Relaxed structures: P63/mmc Cr2AlC(0001) on P63mc CdS(0001)B

9 cells of Cr2AlC(0001) on 4 of CdS(0001)B, with [2-1-10] along [11-20]; the film is strained by −2.1% and −2.1% in the plane and +1.0% along its normal. The learned potential PET-MAD placed the film on the substrate, for up to three pairs of terminations. DFT then relaxed up to 6 Å on each side of the interface, with the rest of the substrate held and the rest of the film rigid, and the same atoms of each slab alone.

The interface (18 Al, 18 C, 28 Cd, 36 Cr and 28 S atoms), relaxed in r2SCAN+rVV10:
128
Lattice="8.2985 0 0 4.1492 7.1867 0 0 0 48" pbc="T T F"
S 6.231 3.59 6.561
Cd 8.091 4.669 8.045
Cd 6.233 1.442 8.059
Cd 4.374 4.672 8.051
S 10.378 5.995 8.647
Cd 2.078 1.209 9.08
S 4.162 2.407 9.213
S 8.299 2.41 9.219
S 6.234 5.991 9.211
Cd 10.372 5.987 11.32
Cd 4.175 2.408 11.728
Cd 8.274 2.408 11.731
Cd 6.224 5.958 11.725
S 2.075 1.198 12.455
S 6.224 1.198 12.455
S 4.149 4.791 12.455
S 8.299 4.791 12.455
Cd 2.075 1.198 14.996
Cd 6.224 1.198 14.996
Cd 4.149 4.791 14.996
Cd 8.299 4.791 14.996
S 4.149 2.396 15.836
S 8.298 2.396 15.836
S 6.224 5.989 15.836
S 10.373 5.989 15.836
Cd 4.149 2.396 18.376
Cd 8.298 2.396 18.376
Cd 6.224 5.989 18.376
Cd 10.373 5.989 18.376
S 2.075 1.198 19.216
S 6.224 1.198 19.216
S 4.149 4.791 19.216
S 8.299 4.791 19.216
Cd 2.075 1.198 21.757
Cd 6.224 1.198 21.757
Cd 4.149 4.791 21.757
Cd 8.299 4.791 21.757
S 4.149 2.396 22.596
S 8.298 2.396 22.596
S 6.224 5.989 22.596
S 10.373 5.989 22.596
Cd 4.222 2.372 25.138
Cd 8.198 2.373 25.139
Cd 10.36 5.846 25.064
Cd 6.208 6.102 25.189
S 6.211 1.031 25.94
S 2.062 1.347 25.996
S 4.177 4.779 25.96
S 8.245 4.782 25.958
Cd 6.207 0.166 28.349
Cd 2.055 2.05 28.405
Cd 3.64 4.983 28.408
Cd 8.779 4.979 28.409
S 4.739 2.411 28.947
S 7.671 2.417 28.943
S 6.209 6.439 28.989
Cr 6.201 3.155 30.598
Cr 10.356 5.677 30.592
Cr 4.798 0.92 30.73
Cr 7.613 0.917 30.727
Cr 3.503 3.188 30.669
Cr 8.909 3.191 30.664
Cr 4.905 5.701 30.747
Cr 7.507 5.7 30.747
Cr 2.056 0.746 30.805
C 10.356 4.056 31.646
C 8.979 6.446 31.716
C 11.727 6.443 31.71
C 8.974 1.65 31.821
C 3.437 1.653 31.827
C 6.205 1.66 31.794
C 4.819 4.056 31.752
C 7.591 4.057 31.752
C 6.205 6.424 31.953
Cr 6.207 0.037 32.839
Cr 3.418 4.84 32.811
Cr 8.996 4.838 32.812
Cr 0.632 0.051 32.909
Cr 3.473 0.051 32.912
Cr 2.051 2.489 32.853
Cr 4.823 2.468 32.897
Cr 7.591 2.469 32.889
Cr 6.204 4.785 32.879
Al 10.351 5.639 34.945
Al 2.051 0.861 34.963
Al 4.83 0.851 34.975
Al 7.572 0.853 34.975
Al 6.203 3.241 34.988
Al 3.43 3.254 34.96
Al 8.973 3.255 34.961
Al 4.809 5.626 34.965
Al 7.592 5.628 34.963
Cr 0.674 0.054 37.056
Cr 3.44 0.054 37.056
Cr 6.206 0.054 37.056
Cr 2.057 2.45 37.056
Cr 4.823 2.45 37.056
Cr 7.589 2.45 37.056
Cr 3.44 4.845 37.056
Cr 6.206 4.845 37.056
Cr 8.973 4.845 37.056
C 3.44 1.65 38.157
C 6.206 1.65 38.157
C 8.972 1.65 38.157
C 4.823 4.046 38.157
C 7.589 4.046 38.157
C 10.355 4.046 38.157
C 6.206 6.441 38.157
C 8.972 6.441 38.157
C 11.738 6.441 38.157
Cr 2.057 0.853 39.235
Cr 4.823 0.853 39.235
Cr 7.589 0.853 39.235
Cr 3.44 3.248 39.235
Cr 6.206 3.248 39.235
Cr 8.972 3.248 39.235
Cr 4.823 5.644 39.235
Cr 7.589 5.644 39.235
Cr 10.355 5.644 39.235
Al 0.668 0.052 41.418
Al 3.434 0.052 41.418
Al 6.2 0.052 41.418
Al 2.051 2.448 41.418
Al 4.817 2.448 41.418
Al 7.584 2.448 41.418
Al 3.434 4.843 41.418
Al 6.2 4.843 41.418
Al 8.967 4.843 41.418

The strained slab of P63/mmc Cr2AlC(0001) alone (18 Al, 18 C and 36 Cr atoms), relaxed in r2SCAN+rVV10:
72
Lattice="8.2985 0 0 4.1492 7.1867 0 0 0 24" pbc="T T F"
Cr 2.053 0.851 6.683
Cr 4.819 0.851 6.683
Cr 7.585 0.851 6.683
Cr 3.436 3.247 6.683
Cr 6.202 3.247 6.683
Cr 8.968 3.247 6.683
Cr 4.819 5.642 6.683
Cr 7.585 5.642 6.683
Cr 10.351 5.642 6.683
C 3.44 1.652 7.716
C 6.206 1.652 7.716
C 8.972 1.652 7.716
C 4.823 4.047 7.716
C 7.589 4.047 7.716
C 10.355 4.047 7.716
C 6.206 6.443 7.716
C 8.972 6.443 7.716
C 11.738 6.443 7.716
Cr 0.678 0.057 8.824
Cr 3.445 0.057 8.824
Cr 6.211 0.057 8.824
Cr 2.061 2.453 8.824
Cr 4.828 2.453 8.824
Cr 7.594 2.453 8.824
Cr 3.445 4.848 8.824
Cr 6.211 4.848 8.824
Cr 8.977 4.848 8.824
Al 2.05 0.85 10.921
Al 4.817 0.85 10.921
Al 7.583 0.85 10.921
Al 3.433 3.245 10.921
Al 6.2 3.245 10.921
Al 8.966 3.245 10.921
Al 4.817 5.641 10.921
Al 7.583 5.641 10.921
Al 10.349 5.641 10.921
Cr 0.672 0.054 13.009
Cr 3.438 0.054 13.009
Cr 6.204 0.054 13.009
Cr 2.055 2.45 13.009
Cr 4.822 2.45 13.009
Cr 7.588 2.45 13.009
Cr 3.438 4.845 13.009
Cr 6.205 4.845 13.009
Cr 8.971 4.845 13.009
C 3.438 1.65 14.11
C 6.204 1.65 14.11
C 8.97 1.65 14.11
C 4.821 4.046 14.11
C 7.587 4.046 14.11
C 10.354 4.046 14.11
C 6.204 6.441 14.11
C 8.97 6.441 14.11
C 11.737 6.441 14.11
Cr 2.055 0.853 15.188
Cr 4.821 0.853 15.188
Cr 7.587 0.853 15.188
Cr 3.438 3.248 15.188
Cr 6.204 3.248 15.188
Cr 8.97 3.248 15.188
Cr 4.821 5.644 15.188
Cr 7.587 5.644 15.188
Cr 10.353 5.644 15.188
Al 0.666 0.052 17.371
Al 3.433 0.052 17.371
Al 6.199 0.052 17.371
Al 2.05 2.448 17.371
Al 4.816 2.448 17.371
Al 7.582 2.448 17.371
Al 3.433 4.843 17.371
Al 6.199 4.843 17.371
Al 8.965 4.843 17.371

The interface (18 Al, 18 C, 28 Cd, 36 Cr and 28 S atoms), relaxed in r2SCAN+rVV10:
128
Lattice="8.2985 0 0 4.1492 7.1867 0 0 0 48" pbc="T T F"
Cd 4.296 2.491 7.048
Cd 8.172 2.491 7.048
S 6.235 0.998 7.094
S 3.968 4.913 7.103
S 8.49 4.913 7.106
Cd 6.229 5.843 7.054
S 2.083 1.212 7.156
Cd 6.229 1.141 9.613
Cd 4.1 4.825 9.622
Cd 8.352 4.825 9.624
Cd 2.08 1.206 9.735
S 4.177 2.412 10.492
S 8.28 2.411 10.492
S 6.226 5.973 10.493
S 10.375 5.995 10.558
Cd 4.149 2.396 13.044
Cd 8.298 2.396 13.044
Cd 6.224 5.989 13.044
Cd 10.373 5.989 13.044
S 2.075 1.198 13.883
S 6.224 1.198 13.883
S 4.149 4.791 13.883
S 8.299 4.791 13.883
Cd 2.075 1.198 16.424
Cd 6.224 1.198 16.424
Cd 4.149 4.791 16.424
Cd 8.299 4.791 16.424
S 4.149 2.396 17.264
S 8.298 2.396 17.264
S 6.224 5.989 17.264
S 10.373 5.989 17.264
Cd 4.149 2.396 19.804
Cd 8.298 2.396 19.804
Cd 6.224 5.989 19.804
Cd 10.373 5.989 19.804
S 2.075 1.198 20.644
S 6.224 1.198 20.644
S 4.149 4.791 20.644
S 8.299 4.791 20.644
Cd 2.075 1.198 23.185
Cd 6.224 1.198 23.185
Cd 4.149 4.791 23.185
Cd 8.299 4.791 23.185
S 4.184 2.356 23.92
S 6.222 5.985 23.916
S 10.325 5.984 24.108
S 8.429 2.474 24.339
Cd 9.781 3.976 26.002
S 4.01 4.559 26.335
Cd 6.763 6.781 26.31
Cd 4.143 1.846 26.489
Cd 5.86 4.544 28.074
Cd 11.69 6.29 28.053
S 5.939 1.519 28.483
S 2.014 2.167 28.537
S 8.866 4.853 28.49
Cr 8.888 3.128 30.139
Cr 7.336 0.71 30.242
Cr 7.46 5.448 30.227
Cr 1.889 0.735 30.263
Cr 4.718 0.737 30.297
Cr 3.227 3.034 30.293
Cr 6.026 2.991 30.274
Cr 4.659 5.483 30.32
Cr 10.141 5.457 30.288
C 7.449 2.294 31.3
C 3.269 4.669 31.294
C 6.049 4.658 31.306
C 4.643 7.096 31.291
C 7.43 7.072 31.258
C 1.882 2.278 31.389
C 4.649 2.272 31.378
C 8.791 4.669 31.373
C 10.178 7.077 31.357
Cr 3.259 1.451 32.441
Cr 8.789 1.47 32.415
Cr 4.663 3.883 32.421
Cr 7.412 3.874 32.417
Cr 10.188 3.887 32.417
Cr 6.043 6.275 32.395
Cr 8.776 6.275 32.426
Cr 11.577 6.279 32.413
Cr 6.051 1.485 32.467
Al 1.887 0.679 34.522
Al 4.656 0.681 34.527
Al 7.429 0.681 34.528
Al 3.276 3.08 34.521
Al 6.041 3.087 34.528
Al 8.804 3.078 34.523
Al 4.659 5.478 34.516
Al 7.42 5.476 34.519
Al 10.19 5.481 34.521
Cr 3.269 1.48 36.613
Cr 6.035 1.48 36.613
Cr 8.802 1.48 36.613
Cr 4.652 3.876 36.613
Cr 7.419 3.876 36.613
Cr 10.185 3.876 36.613
Cr 6.035 6.272 36.613
Cr 8.802 6.272 36.613
Cr 11.568 6.272 36.613
C 1.886 2.28 37.714
C 4.652 2.28 37.714
C 7.418 2.28 37.714
C 3.269 4.675 37.714
C 6.035 4.675 37.714
C 8.801 4.675 37.714
C 4.652 7.071 37.714
C 7.418 7.071 37.714
C 10.184 7.071 37.714
Cr 1.886 0.682 38.792
Cr 4.652 0.682 38.792
Cr 7.418 0.682 38.792
Cr 3.269 3.077 38.792
Cr 6.035 3.077 38.792
Cr 8.801 3.077 38.792
Cr 4.652 5.473 38.792
Cr 7.418 5.473 38.792
Cr 10.184 5.473 38.792
Al 3.264 1.482 40.975
Al 6.03 1.482 40.975
Al 8.796 1.482 40.975
Al 4.647 3.878 40.975
Al 7.413 3.878 40.975
Al 10.179 3.878 40.975
Al 6.03 6.274 40.975
Al 8.796 6.274 40.975
Al 11.562 6.274 40.975
